Relaxed structures: Fm-3m Ca(110) on Cmce BaSiN2(010)

2 cells of Ca(110) on 1 of BaSiN2(010), with [001] along [100]; the film is strained by +0.8% and −3.6% in the plane and −0.2% along its normal. The learned potential PET-MAD placed the film on the substrate, for up to three pairs of terminations. DFT then relaxed up to 6 Å on each side of the interface, with the rest of the substrate held and the rest of the film rigid, and the same atoms of each slab alone.

The interface (Ba16Ca12N32Si16), relaxed in r2SCAN+rVV10:
76
Lattice="5.5994 0 0 0 7.5741 0 0 0 46.08" pbc="T T F"
Ba 2.805 0.371 6.761
Ba 0.004 3.434 6.755
N 0 0.67 7.469
N 2.801 3.132 7.471
N 1.401 5.685 7.557
N 4.201 5.688 7.553
Si 2.802 4.818 8.035
Si 0.002 6.558 8.035
Si 0.003 1.087 9.195
Si 2.803 2.716 9.197
N 1.403 1.901 9.759
N 4.201 1.9 9.76
N 2.803 4.391 9.768
N 0.002 6.987 9.766
Ba 0.001 4.317 10.491
Ba 2.803 7.06 10.488
Ba 0 0.492 12.437
Ba 2.8 3.295 12.437
N 2.8 0.611 13.153
N 0 3.176 13.153
N 1.4 5.681 13.203
N 4.2 5.681 13.203
Si 0 4.85 13.748
Si 2.8 6.511 13.748
Si 2.8 1.063 14.868
Si 0 2.724 14.868
N 1.4 1.893 15.413
N 4.2 1.893 15.413
N 0 4.398 15.463
N 2.8 6.963 15.463
Ba 2.8 4.279 16.178
Ba 0 7.082 16.178
Ba 2.8 0.492 18.123
Ba 0 3.295 18.123
N 0 0.611 18.838
N 2.8 3.176 18.838
N 1.4 5.681 18.888
N 4.2 5.681 18.888
Si 2.8 4.85 19.433
Si 0 6.511 19.433
Si 0 1.063 20.554
Si 2.8 2.724 20.554
N 1.4 1.893 21.099
N 4.2 1.893 21.099
N 2.8 4.398 21.148
N 0 6.963 21.148
Ba 0 4.279 21.864
Ba 2.8 7.082 21.864
Ba 0.019 0.481 23.773
Ba 2.82 3.304 23.798
N 0.032 3.204 24.477
N 2.839 0.637 24.585
N 1.43 5.714 24.611
N 4.223 5.697 24.603
Si 0.03 4.873 25.121
Si 2.834 6.54 25.158
Si 0.042 2.731 26.151
Si 2.846 1.079 26.31
N 1.432 1.941 26.789
N 4.266 1.926 26.8
N 0.037 4.372 26.825
N 2.845 6.983 26.893
Ba 0.063 7.066 27.484
Ba 2.845 4.313 27.575
Ca 0.051 2.814 28.881
Ca 2.922 0.24 29.932
Ca 0.202 5.405 31.614
Ca 0.189 1.423 32.093
Ca 3.003 3.392 33.499
Ca 3.002 7.151 33.846
Ca 0.208 1.486 35.714
Ca 0.208 5.274 35.714
Ca 3.007 3.375 37.64
Ca 3.007 7.162 37.64
Ca 0.208 1.479 39.537
Ca 0.208 5.266 39.537

The strained slab of Fm-3m Ca(110) alone (Ca12), relaxed in r2SCAN+rVV10:
12
Lattice="5.5994 0 0 0 7.5741 0 0 0 23.04" pbc="T T F"
Ca 3.285 3.34 6.634
Ca 3.285 7.127 6.635
Ca 0.485 1.447 8.572
Ca 0.485 5.234 8.571
Ca 3.284 3.339 10.499
Ca 3.284 7.126 10.5
Ca 0.483 1.441 12.494
Ca 0.483 5.228 12.494
Ca 3.282 3.329 14.42
Ca 3.282 7.116 14.42
Ca 0.483 1.433 16.317
Ca 0.483 5.22 16.317
